Relaxed structures from a DFT study of the ligand transfer O* + SF4 → O-SF3* + F*, which hands F to a top Al atom (originally bonded to 3 O) on bare α-Al2O3(0001)

They can include metastable forms and reference structures, such as a clean host or a free molecule. Learned potentials proposed many of the starting structures, and made any amorphous part.

A slab (Al56F4O84S), relaxed in r2SCAN+rVV10 with the first 35 atoms held:
145
Lattice="12.5758 0 0 -6.2879 10.891 0 0 0 25" pbc="T T F"
Al 0.001 0 6
Al 8.085 1.556 6
Al 3.594 3.112 6
Al -0.897 4.668 6
Al 7.187 6.224 6
Al 2.696 7.78 6
Al -1.796 9.335 6
O 11.002 0.59 6.137
O 1.299 1.069 6.137
O 3.871 1.453 6.137
O 6.511 2.146 6.137
O 9.383 2.625 6.137
O -0.621 3.009 6.137
O 2.019 3.702 6.137
O 4.892 4.181 6.137
O 7.464 4.565 6.137
O -2.472 5.258 6.137
O 0.401 5.737 6.137
O 2.972 6.121 6.137
O 5.612 6.814 6.137
O -4.091 7.293 6.137
O -1.519 7.677 6.137
O 1.121 8.369 6.137
O 3.994 8.848 6.137
O 6.565 9.233 6.137
O -3.37 9.925 6.137
O -0.498 10.404 6.137
O 2.074 10.789 6.137
Al 5.391 1.038 7.002
Al 0.899 2.594 7.002
Al 8.984 4.149 7.002
Al 4.492 5.705 7.002
Al 0.001 7.261 7.002
Al -4.491 8.817 7.002
Al 3.594 10.373 7.002
Al 2.694 0.518 7.284
Al 10.78 2.074 7.285
Al 6.289 3.629 7.284
Al 1.798 5.186 7.282
Al -2.695 6.743 7.282
Al 5.391 8.3 7.284
Al 0.9 9.855 7.283
O 4.28 0.068 8.275
O 6.792 0.563 8.282
O 9.592 0.932 8.277
O -0.215 1.618 8.281
O 2.3 2.119 8.282
O 5.102 2.492 8.284
O 7.866 3.177 8.287
O 10.383 3.673 8.285
O 0.612 4.05 8.282
O 3.379 4.729 8.283
O 5.895 5.224 8.283
O 8.696 5.595 8.278
O -1.111 6.284 8.281
O 1.403 6.784 8.284
O 4.204 7.155 8.281
O 6.972 7.84 8.28
O -3.088 8.337 8.282
O -0.286 8.715 8.278
O 2.478 9.395 8.282
O 4.99 9.896 8.276
O -4.778 10.27 8.277
Al 8.088 1.556 9.175
Al 3.593 3.11 9.18
Al -0.899 4.666 9.17
Al 7.19 6.222 9.159
Al 2.701 7.781 9.179
Al -1.798 9.347 9.167
Al 6.287 10.886 9.175
Al 5.39 1.042 9.586
Al 0.898 2.589 9.583
Al 8.979 4.142 9.603
Al 4.49 5.702 9.581
Al 0.01 7.265 9.568
Al -4.494 8.82 9.609
Al 3.592 10.371 9.583
O 8.37 0.1 10.48
O 11.168 0.476 10.477
O 1.113 0.976 10.479
O 3.882 1.659 10.485
O 6.683 2.038 10.485
O 9.194 2.516 10.466
O -0.615 3.224 10.466
O 2.188 3.589 10.48
O 4.709 4.09 10.486
O 7.487 4.781 10.512
O -2.312 5.161 10.486
O 0.202 5.658 10.496
O 2.983 6.324 10.482
O 5.782 6.701 10.466
O 8.304 7.158 10.456
O -1.495 7.882 10.462
O 1.29 8.253 10.482
O 3.807 8.754 10.479
O 6.56 9.45 10.453
O -3.181 9.82 10.452
O -0.684 10.314 10.478
Al -2.687 6.778 11.393
Al 2.683 0.499 11.484
Al 10.775 2.067 11.459
Al 6.297 3.633 11.49
Al 1.793 5.182 11.48
Al 5.41 8.309 11.477
Al 0.889 9.854 11.477
Al 7.157 6.247 11.723
Al 8.082 1.557 11.753
Al 3.592 3.104 11.761
Al -0.919 4.663 11.751
Al 2.699 7.781 11.761
Al -1.825 9.335 11.75
Al -6.274 10.876 11.76
O -2.97 8.205 12.542
O 6.96 0.447 12.621
O 9.599 1.143 12.628
O -0.403 1.52 12.611
O 2.469 1.999 12.625
O 5.114 2.696 12.63
O 7.69 3.077 12.638
O -2.028 3.548 12.589
O 0.604 4.251 12.621
O 3.186 4.63 12.627
O 6.065 5.127 12.623
O -1.343 6.191 12.641
O 1.57 6.669 12.62
O 4.222 7.365 12.621
O 6.821 7.77 12.571
O -0.299 8.911 12.612
O 2.289 9.303 12.623
O 5.167 9.783 12.626
O -4.764 10.45 12.615
O -2.204 10.85 12.633
Al 4.482 5.704 12.745
Al -0.012 7.251 12.694
Al 5.382 1.032 12.754
Al 0.893 2.59 12.755
O 8.662 5.787 12.759
Al 3.59 10.373 12.751
Al 9.004 4.064 13.018
Al -4.495 8.831 13.093
S -3.616 6.404 14.669
F 9.275 4.64 14.8
F -4.298 8.371 14.797
F 7.462 6.115 14.9
F -3.353 6.476 16.25

A slab (Al56F4O84S), relaxed in r2SCAN+rVV10 with the first 35 atoms held:
145
Lattice="12.5758 0 0 -6.2879 10.891 0 0 0 25" pbc="T T F"
Al 0.001 0 6
Al 8.085 1.556 6
Al 3.594 3.112 6
Al -0.897 4.668 6
Al 7.187 6.224 6
Al 2.696 7.78 6
Al -1.796 9.335 6
O 11.002 0.59 6.137
O 1.299 1.069 6.137
O 3.871 1.453 6.137
O 6.511 2.146 6.137
O 9.383 2.625 6.137
O -0.621 3.009 6.137
O 2.019 3.702 6.137
O 4.892 4.181 6.137
O 7.464 4.565 6.137
O -2.472 5.258 6.137
O 0.401 5.737 6.137
O 2.972 6.121 6.137
O 5.612 6.814 6.137
O -4.091 7.293 6.137
O -1.519 7.677 6.137
O 1.121 8.369 6.137
O 3.994 8.848 6.137
O 6.565 9.233 6.137
O -3.37 9.925 6.137
O -0.498 10.404 6.137
O 2.074 10.789 6.137
Al 5.391 1.038 7.002
Al 0.899 2.594 7.002
Al 8.984 4.149 7.002
Al 4.492 5.705 7.002
Al 0.001 7.261 7.002
Al -4.491 8.817 7.002
Al 3.594 10.373 7.002
Al 2.696 0.518 7.283
Al 10.779 2.076 7.282
Al 6.29 3.632 7.284
Al 1.798 5.187 7.282
Al -2.696 6.741 7.284
Al 5.39 8.298 7.286
Al 0.899 9.852 7.283
O 4.278 0.061 8.284
O 6.794 0.557 8.282
O 9.595 0.927 8.277
O -0.213 1.617 8.28
O 2.303 2.117 8.282
O 5.103 2.487 8.281
O 7.87 3.172 8.281
O 10.385 3.67 8.281
O 0.613 4.048 8.277
O 3.377 4.728 8.281
O 5.889 5.229 8.277
O 8.695 5.602 8.278
O -1.109 6.292 8.274
O 1.403 6.786 8.279
O 4.203 7.155 8.277
O 6.97 7.842 8.285
O -3.091 8.341 8.283
O -0.289 8.717 8.284
O 2.478 9.401 8.286
O 4.995 9.897 8.286
O -4.779 10.27 8.283
Al 0.001 0.002 9.174
Al 8.091 1.554 9.155
Al 3.598 3.114 9.178
Al -0.899 4.678 9.167
Al 7.185 6.217 9.178
Al 2.697 7.779 9.171
Al -1.8 9.332 9.18
Al 5.388 1.036 9.578
Al 0.907 2.596 9.571
Al 8.984 4.152 9.61
Al 4.492 5.704 9.582
Al -0.001 7.264 9.583
Al -4.496 8.813 9.585
Al 3.594 10.365 9.604
O 8.384 0.114 10.507
O 11.16 0.492 10.489
O 1.107 0.981 10.48
O 3.884 1.657 10.481
O 6.681 2.028 10.47
O 9.208 2.491 10.458
O -0.599 3.223 10.456
O 2.19 3.586 10.48
O 4.708 4.087 10.479
O 7.461 4.78 10.458
O -2.284 5.159 10.45
O 0.215 5.65 10.476
O 2.981 6.322 10.477
O 5.778 6.698 10.483
O 8.297 7.199 10.483
O -1.508 7.886 10.484
O 1.291 8.259 10.474
O 3.808 8.738 10.465
O 6.565 9.445 10.48
O -3.202 9.812 10.48
O -0.677 10.322 10.494
Al 10.8 2.118 11.41
Al 2.687 0.515 11.477
Al 6.309 3.64 11.476
Al 1.788 5.186 11.474
Al -2.708 6.723 11.485
Al 5.381 8.296 11.472
Al 0.909 9.852 11.483
Al 8.071 1.574 11.712
Al -0.926 4.673 11.75
Al 2.693 7.776 11.743
Al 12.55 -0.001 11.757
Al 3.6 3.113 11.759
Al 7.198 6.21 11.764
Al -1.801 9.327 11.762
O 10.508 3.553 12.549
O 6.985 0.465 12.647
O -0.421 1.538 12.604
O 2.473 2.002 12.62
O 5.124 2.695 12.618
O 7.721 3.09 12.572
O 0.602 4.252 12.612
O 3.19 4.636 12.622
O 6.067 5.112 12.63
O 8.708 5.782 12.623
O -1.305 6.189 12.631
O 1.572 6.671 12.617
O 4.207 7.367 12.629
O 6.78 7.746 12.619
O -2.924 8.223 12.626
O -0.276 8.923 12.628
O 2.291 9.292 12.608
O 5.144 9.788 12.626
O -4.786 10.477 12.621
O -2.202 10.855 12.624
Al 5.389 1.032 12.716
Al 0.896 2.595 12.714
Al 4.491 5.706 12.747
Al -0.004 7.259 12.749
O 9.58 1.13 12.765
Al -4.499 8.816 12.755
Al 3.583 10.29 13.027
Al 8.979 4.158 13.083
S 9.205 1.611 14.728
F 9.051 3.644 14.802
F 3.279 10.739 14.838
F 10.703 1.899 14.874
F 9.014 1.597 16.318

A slab (Al56F4O84S), relaxed in r2SCAN+rVV10 with the first 35 atoms held:
145
Lattice="12.5758 0 0 -6.2879 10.891 0 0 0 25" pbc="T T F"
Al 0.001 0 6
Al 8.085 1.556 6
Al 3.594 3.112 6
Al -0.897 4.668 6
Al 7.187 6.224 6
Al 2.696 7.78 6
Al -1.796 9.335 6
O 11.002 0.59 6.137
O 1.299 1.069 6.137
O 3.871 1.453 6.137
O 6.511 2.146 6.137
O 9.383 2.625 6.137
O -0.621 3.009 6.137
O 2.019 3.702 6.137
O 4.892 4.181 6.137
O 7.464 4.565 6.137
O -2.472 5.258 6.137
O 0.401 5.737 6.137
O 2.972 6.121 6.137
O 5.612 6.814 6.137
O -4.091 7.293 6.137
O -1.519 7.677 6.137
O 1.121 8.369 6.137
O 3.994 8.848 6.137
O 6.565 9.233 6.137
O -3.37 9.925 6.137
O -0.498 10.404 6.137
O 2.074 10.789 6.137
Al 5.391 1.038 7.002
Al 0.899 2.594 7.002
Al 8.984 4.149 7.002
Al 4.492 5.705 7.002
Al 0.001 7.261 7.002
Al -4.491 8.817 7.002
Al 3.594 10.373 7.002
Al 2.691 0.518 7.283
Al 10.782 2.077 7.285
Al 6.293 3.634 7.282
Al 1.795 5.188 7.284
Al -2.695 6.74 7.286
Al 5.391 8.298 7.284
Al 0.901 9.851 7.283
O 4.281 0.061 8.285
O 6.794 0.566 8.282
O 9.6 0.93 8.276
O -0.207 1.616 8.282
O 2.314 2.113 8.294
O 5.097 2.49 8.285
O 7.862 3.164 8.286
O 10.384 3.668 8.28
O 0.615 4.044 8.283
O 3.376 4.734 8.279
O 5.888 5.229 8.276
O 8.693 5.596 8.278
O -1.107 6.293 8.276
O 1.403 6.791 8.281
O 4.203 7.159 8.283
O 6.967 7.838 8.281
O -3.093 8.337 8.277
O -0.291 8.729 8.294
O 2.48 9.399 8.278
O 4.997 9.895 8.282
O -4.778 10.268 8.278
Al 8.107 1.55 9.177
Al 3.592 3.133 9.187
Al -0.899 4.672 9.176
Al 7.186 6.215 9.177
Al 2.694 7.786 9.178
Al -1.816 9.326 9.188
Al -6.284 10.889 9.179
Al 5.396 1.041 9.513
Al 0.898 2.59 9.59
Al 8.986 4.15 9.616
Al 4.49 5.714 9.579
Al 0.001 7.265 9.59
Al -4.498 8.807 9.586
Al 3.603 10.372 9.586
O -2.277 5.156 10.446
O 8.383 0.102 10.47
O 11.177 0.48 10.483
O 1.12 0.969 10.483
O 3.938 1.631 10.531
O 6.647 2.017 10.511
O 9.179 2.514 10.472
O -0.61 3.213 10.478
O 2.206 3.577 10.48
O 4.702 4.1 10.476
O 7.452 4.765 10.462
O 0.222 5.646 10.476
O 2.983 6.327 10.482
O 5.778 6.691 10.49
O 8.296 7.188 10.467
O -1.507 7.899 10.48
O 1.297 8.265 10.48
O 3.811 8.755 10.479
O 6.573 9.436 10.476
O -3.203 9.8 10.469
O -0.68 10.377 10.529
Al 2.678 0.495 11.506
Al 10.769 2.096 11.493
Al 6.3 3.651 11.473
Al 1.788 5.187 11.478
Al -2.703 6.714 11.476
Al 5.397 8.294 11.477
Al 0.919 9.855 11.504
Al 12.569 0.003 11.759
Al 8.113 1.558 11.764
Al 3.595 3.122 11.788
Al -0.923 4.662 11.757
Al 7.211 6.203 11.762
Al 2.696 7.779 11.759
Al -1.814 9.313 11.789
Al 5.377 1.016 12.229
O 6.962 0.464 12.592
O 9.615 1.133 12.636
O -0.403 1.526 12.629
O 2.464 2.007 12.623
O 5.143 2.688 12.588
O -2.051 3.57 12.604
O 0.614 4.253 12.617
O 3.195 4.644 12.634
O 6.077 5.108 12.649
O 8.723 5.77 12.578
O -1.298 6.19 12.623
O 1.577 6.671 12.625
O 4.216 7.371 12.623
O 6.789 7.73 12.622
O -2.931 8.206 12.631
O -0.273 8.91 12.619
O 2.304 9.301 12.636
O 5.176 9.776 12.627
O -4.784 10.461 12.634
O -2.207 10.854 12.599
O 7.719 3.087 12.654
Al 4.499 5.714 12.717
Al 0.891 2.597 12.778
Al 0.001 7.253 12.777
Al -4.499 8.804 12.794
Al 3.605 10.366 12.767
Al 9.017 4.183 13.158
S 6.942 2.872 14.939
F 8.709 4.124 14.873
F 8.029 1.784 15.002
F 5.784 1.82 15.088
F 6.978 3.171 16.488

A slab (Al56F4O84S), relaxed in r2SCAN+rVV10 with the first 35 atoms held:
145
Lattice="12.5758 0 0 -6.2879 10.891 0 0 0 25" pbc="T T F"
Al 0.001 0 6
Al 8.085 1.556 6
Al 3.594 3.112 6
Al -0.897 4.668 6
Al 7.187 6.224 6
Al 2.696 7.78 6
Al -1.796 9.335 6
O 11.002 0.59 6.137
O 1.299 1.069 6.137
O 3.871 1.453 6.137
O 6.511 2.146 6.137
O 9.383 2.625 6.137
O -0.621 3.009 6.137
O 2.019 3.702 6.137
O 4.892 4.181 6.137
O 7.464 4.565 6.137
O -2.472 5.258 6.137
O 0.401 5.737 6.137
O 2.972 6.121 6.137
O 5.612 6.814 6.137
O -4.091 7.293 6.137
O -1.519 7.677 6.137
O 1.121 8.369 6.137
O 3.994 8.848 6.137
O 6.565 9.233 6.137
O -3.37 9.925 6.137
O -0.498 10.404 6.137
O 2.074 10.789 6.137
Al 5.391 1.038 7.002
Al 0.899 2.594 7.002
Al 8.984 4.149 7.002
Al 4.492 5.705 7.002
Al 0.001 7.261 7.002
Al -4.491 8.817 7.002
Al 3.594 10.373 7.002
Al 2.695 0.523 7.284
Al 10.776 2.072 7.285
Al 6.291 3.63 7.287
Al 1.802 5.182 7.282
Al -2.701 6.741 7.281
Al 5.391 8.297 7.285
Al 0.904 9.86 7.284
O 4.27 0.07 8.277
O 6.79 0.558 8.277
O 9.592 0.92 8.274
O -0.212 1.624 8.281
O 2.297 2.127 8.282
O 5.1 2.49 8.281
O 7.869 3.172 8.276
O 10.38 3.667 8.272
O 0.607 4.069 8.299
O 3.377 4.731 8.279
O 5.889 5.23 8.273
O 8.701 5.605 8.277
O -1.102 6.282 8.28
O 1.402 6.786 8.288
O 4.209 7.156 8.277
O 6.98 7.842 8.278
O -3.068 8.341 8.297
O -0.296 8.71 8.286
O 2.47 9.379 8.295
O 4.995 9.892 8.283
O -4.773 10.268 8.285
Al -0.002 0.004 9.178
Al 8.088 1.554 9.179
Al 3.596 3.119 9.182
Al -0.931 4.649 9.171
Al 7.186 6.216 9.174
Al 2.722 7.762 9.195
Al -1.795 9.373 9.185
Al 0 7.261 9.489
Al 5.396 1.053 9.591
Al 0.906 2.602 9.593
Al 8.972 4.14 9.622
Al 4.505 5.698 9.594
Al -4.491 8.814 9.581
Al 3.589 10.372 9.595
O 9.202 2.503 10.445
O 7.453 4.783 10.444
O -2.266 5.157 10.447
O 8.366 0.096 10.478
O 11.179 0.479 10.476
O 1.12 0.976 10.476
O 3.876 1.661 10.478
O 6.688 2.035 10.474
O -0.603 3.241 10.468
O 2.194 3.603 10.488
O 4.712 4.081 10.482
O 2.997 6.327 10.475
O 5.794 6.704 10.474
O 8.311 7.204 10.468
O 1.23 8.216 10.532
O 3.798 8.742 10.482
O 6.582 9.437 10.477
O -3.182 9.786 10.498
O -0.694 10.314 10.461
O 0.205 5.75 10.591
O -1.444 7.818 10.556
Al 2.701 0.526 11.483
Al 10.754 2.093 11.49
Al 6.322 3.63 11.491
Al 1.83 5.184 11.532
Al -2.741 6.698 11.454
Al 5.406 8.285 11.477
Al 0.903 9.889 11.508
Al -0.002 0.007 11.753
Al 8.097 1.59 11.766
Al 3.609 3.111 11.761
Al -0.93 4.623 11.776
Al 7.208 6.189 11.761
Al 2.729 7.771 11.806
Al -1.784 9.345 11.797
Al 0.051 7.275 12.087
O 6.973 0.468 12.631
O 9.608 1.139 12.627
O -0.4 1.53 12.618
O 2.478 2.006 12.627
O 5.122 2.697 12.629
O 7.711 3.106 12.601
O 10.502 3.568 12.587
O 0.614 4.237 12.622
O 3.215 4.627 12.65
O 6.078 5.11 12.633
O 8.736 5.747 12.56
O 1.581 6.671 12.605
O 4.246 7.354 12.643
O 6.806 7.73 12.614
O -0.252 8.907 12.569
O 2.317 9.314 12.618
O 5.178 9.778 12.619
O -4.762 10.475 12.615
O -2.187 10.87 12.64
O -1.264 6.212 12.675
O -2.91 8.204 12.65
Al -4.489 8.815 12.74
Al 5.401 1.047 12.814
Al 0.903 2.586 12.795
Al 4.511 5.696 12.817
Al 3.609 10.379 12.796
Al 8.965 4.13 13.203
S -1.886 6.343 14.673
F -0.863 7.508 14.801
F 9.159 4.38 14.872
F -0.883 5.202 14.946
F -2.262 6.474 16.227

A slab (Al56F4O84S), relaxed in r2SCAN+rVV10 with the first 35 atoms held:
145
Lattice="12.5758 0 0 -6.2879 10.891 0 0 0 25" pbc="T T F"
Al 0.001 0 6
Al 8.085 1.556 6
Al 3.594 3.112 6
Al -0.897 4.668 6
Al 7.187 6.224 6
Al 2.696 7.78 6
Al -1.796 9.335 6
O 11.002 0.59 6.137
O 1.299 1.069 6.137
O 3.871 1.453 6.137
O 6.511 2.146 6.137
O 9.383 2.625 6.137
O -0.621 3.009 6.137
O 2.019 3.702 6.137
O 4.892 4.181 6.137
O 7.464 4.565 6.137
O -2.472 5.258 6.137
O 0.401 5.737 6.137
O 2.972 6.121 6.137
O 5.612 6.814 6.137
O -4.091 7.293 6.137
O -1.519 7.677 6.137
O 1.121 8.369 6.137
O 3.994 8.848 6.137
O 6.565 9.233 6.137
O -3.37 9.925 6.137
O -0.498 10.404 6.137
O 2.074 10.789 6.137
Al 5.391 1.038 7.002
Al 0.899 2.594 7.002
Al 8.984 4.149 7.002
Al 4.492 5.705 7.002
Al 0.001 7.261 7.002
Al -4.491 8.817 7.002
Al 3.594 10.373 7.002
Al 2.699 0.527 7.283
Al 10.777 2.078 7.286
Al 6.29 3.628 7.287
Al 1.798 5.186 7.287
Al -2.693 6.732 7.28
Al 5.383 8.298 7.282
Al 0.905 9.856 7.286
O 4.258 0.046 8.304
O 6.784 0.555 8.285
O 9.599 0.922 8.276
O -0.215 1.625 8.274
O 2.301 2.117 8.279
O 5.093 2.481 8.283
O 7.865 3.176 8.278
O 10.382 3.677 8.269
O 0.611 4.05 8.28
O 3.376 4.73 8.283
O 5.881 5.224 8.271
O 8.687 5.624 8.287
O -1.109 6.297 8.277
O 1.405 6.787 8.282
O 4.208 7.158 8.279
O 6.98 7.833 8.278
O -3.08 8.353 8.284
O -0.28 8.711 8.285
O 2.488 9.392 8.281
O 5.02 9.89 8.3
O -4.78 10.266 8.289
Al 0 0.039 9.193
Al 8.089 1.553 9.182
Al 3.589 3.115 9.183
Al -0.903 4.669 9.174
Al 7.155 6.197 9.181
Al 2.703 7.777 9.18
Al -1.762 9.323 9.183
Al -4.489 8.809 9.462
Al 5.385 1.048 9.599
Al 0.895 2.61 9.594
Al 8.979 4.142 9.621
Al 4.487 5.699 9.597
Al 0.01 7.253 9.589
Al 3.6 10.371 9.598
O 9.2 2.502 10.438
O 7.461 4.811 10.449
O -2.276 5.161 10.421
O 8.37 0.096 10.475
O 11.199 0.464 10.484
O 1.107 0.988 10.467
O 3.866 1.654 10.493
O 6.681 2.036 10.477
O -0.615 3.224 10.47
O 2.196 3.597 10.478
O 4.711 4.082 10.482
O 0.219 5.652 10.483
O 2.98 6.332 10.478
O 5.788 6.699 10.472
O 8.325 7.301 10.534
O -1.519 7.893 10.499
O 1.288 8.26 10.488
O 3.818 8.745 10.485
O 6.662 9.382 10.542
O -0.712 10.301 10.483
O -3.279 9.745 10.591
Al -2.683 6.666 11.44
Al 2.673 0.567 11.539
Al 10.75 2.118 11.497
Al 6.325 3.638 11.504
Al 1.791 5.187 11.477
Al 5.378 8.267 11.525
Al 0.913 9.869 11.483
Al -0.019 0.047 11.808
Al 8.096 1.604 11.77
Al 3.603 3.127 11.763
Al -0.933 4.652 11.766
Al 7.199 6.192 11.8
Al 2.7 7.779 11.762
Al -1.771 9.352 11.793
Al -4.545 8.865 11.988
O 6.97 0.459 12.615
O 9.605 1.138 12.621
O -0.411 1.564 12.646
O 2.463 2.042 12.648
O 5.117 2.707 12.634
O 7.726 3.129 12.589
O 10.498 3.582 12.577
O 0.606 4.272 12.626
O 3.189 4.642 12.629
O 6.06 5.118 12.649
O 8.746 5.758 12.552
O -1.302 6.211 12.605
O 1.589 6.67 12.629
O 4.211 7.353 12.646
O 6.833 7.76 12.594
O -0.275 8.917 12.646
O 2.295 9.301 12.63
O 5.154 9.786 12.618
O -4.771 10.479 12.58
O -2.181 10.876 12.641
Al 0.018 7.254 12.746
O -2.99 8.239 12.677
Al 5.405 1.058 12.814
Al 0.886 2.624 12.836
Al 4.489 5.697 12.823
Al 3.584 10.377 12.802
Al 8.987 4.153 13.254
S -3.448 7.628 14.543
F -1.915 7.658 14.849
F 9.012 4.353 14.914
F -3.734 9.124 14.852
F -3.752 7.232 16.073

A slab (Al56F4O84S), relaxed in r2SCAN+rVV10 with the first 35 atoms held:
145
Lattice="12.5758 0 0 -6.2879 10.891 0 0 0 25" pbc="T T F"
Al 0.001 0 6
Al 8.085 1.556 6
Al 3.594 3.112 6
Al -0.897 4.668 6
Al 7.187 6.224 6
Al 2.696 7.78 6
Al -1.796 9.335 6
O 11.002 0.59 6.137
O 1.299 1.069 6.137
O 3.871 1.453 6.137
O 6.511 2.146 6.137
O 9.383 2.625 6.137
O -0.621 3.009 6.137
O 2.019 3.702 6.137
O 4.892 4.181 6.137
O 7.464 4.565 6.137
O -2.472 5.258 6.137
O 0.401 5.737 6.137
O 2.972 6.121 6.137
O 5.612 6.814 6.137
O -4.091 7.293 6.137
O -1.519 7.677 6.137
O 1.121 8.369 6.137
O 3.994 8.848 6.137
O 6.565 9.233 6.137
O -3.37 9.925 6.137
O -0.498 10.404 6.137
O 2.074 10.789 6.137
Al 5.391 1.038 7.002
Al 0.899 2.594 7.002
Al 8.984 4.149 7.002
Al 4.492 5.705 7.002
Al 0.001 7.261 7.002
Al -4.491 8.817 7.002
Al 3.594 10.373 7.002
Al 2.701 0.518 7.283
Al 10.783 2.084 7.281
Al 6.288 3.636 7.287
Al 1.795 5.185 7.286
Al -2.696 6.74 7.289
Al 5.394 8.289 7.283
Al 0.891 9.853 7.281
O 4.288 0.06 8.282
O 6.815 0.553 8.299
O 9.583 0.929 8.277
O -0.228 1.597 8.298
O 2.297 2.112 8.284
O 5.107 2.485 8.282
O 7.868 3.179 8.276
O 10.383 3.664 8.279
O 0.606 4.037 8.278
O 3.375 4.735 8.284
O 5.882 5.239 8.274
O 8.694 5.603 8.276
O -1.109 6.289 8.274
O 1.398 6.781 8.277
O 4.193 7.18 8.298
O 6.969 7.845 8.278
O -3.087 8.341 8.281
O -0.284 8.715 8.28
O 2.483 9.395 8.286
O 4.999 9.909 8.285
O -4.766 10.267 8.275
Al 8.083 1.595 9.176
Al 3.597 3.115 9.179
Al -0.905 4.672 9.18
Al 7.184 6.222 9.182
Al 2.663 7.762 9.195
Al -1.792 9.33 9.182
Al -6.244 10.87 9.18
Al 3.592 10.379 9.461
Al 5.393 1.029 9.594
Al 0.894 2.595 9.586
Al 8.982 4.162 9.632
Al 4.495 5.711 9.6
Al -0.014 7.252 9.597
Al -4.48 8.802 9.594
O 7.444 4.781 10.442
O -2.276 5.156 10.444
O 1.083 0.965 10.482
O 3.878 1.655 10.476
O 6.703 2.015 10.47
O 9.197 2.489 10.464
O -0.615 3.207 10.469
O 2.188 3.587 10.476
O 4.706 4.084 10.477
O 0.215 5.637 10.477
O 2.979 6.352 10.486
O 5.781 6.715 10.482
O 8.299 7.196 10.472
O -1.515 7.884 10.483
O 1.29 8.247 10.476
O 3.811 8.851 10.54
O 6.579 9.45 10.464
O -3.194 9.817 10.476
O -0.671 10.302 10.487
O 8.472 0.059 10.582
O 11.057 0.447 10.574
Al 2.697 0.511 11.48
Al 10.776 2.151 11.48
Al 6.322 3.648 11.501
Al 1.773 5.18 11.48
Al -2.715 6.708 11.496
Al 5.427 8.276 11.524
Al 0.879 9.829 11.53
Al 8.057 1.617 11.782
Al 3.598 3.115 11.752
Al -0.949 4.664 11.776
Al 7.216 6.193 11.771
Al 2.669 7.757 11.815
Al -1.804 9.321 11.761
Al -6.278 10.875 11.797
Al 3.596 10.309 11.969
O 6.951 0.462 12.615
O -0.407 1.531 12.613
O 2.466 2.001 12.613
O 5.115 2.697 12.619
O 7.724 3.128 12.597
O 10.483 3.563 12.583
O 0.596 4.247 12.618
O 3.182 4.634 12.619
O 6.061 5.117 12.628
O 8.721 5.762 12.582
O -1.309 6.187 12.635
O 4.213 7.343 12.623
O 6.805 7.732 12.638
O -2.916 8.22 12.631
O -0.29 8.908 12.65
O 2.308 9.32 12.596
O 5.137 9.783 12.586
O -4.76 10.459 12.641
O -2.197 10.854 12.625
O 9.591 1.059 12.707
O 1.55 6.655 12.65
Al 5.377 1.042 12.793
Al 0.895 2.598 12.775
Al 4.489 5.69 12.806
Al -0.021 7.249 12.825
Al -4.482 8.8 12.831
Al 8.973 4.178 13.267
S 9.741 0.603 14.624
F 8.367 1.265 14.832
F 10.643 1.828 14.825
F 8.996 4.112 14.934
F 9.828 0.252 16.209
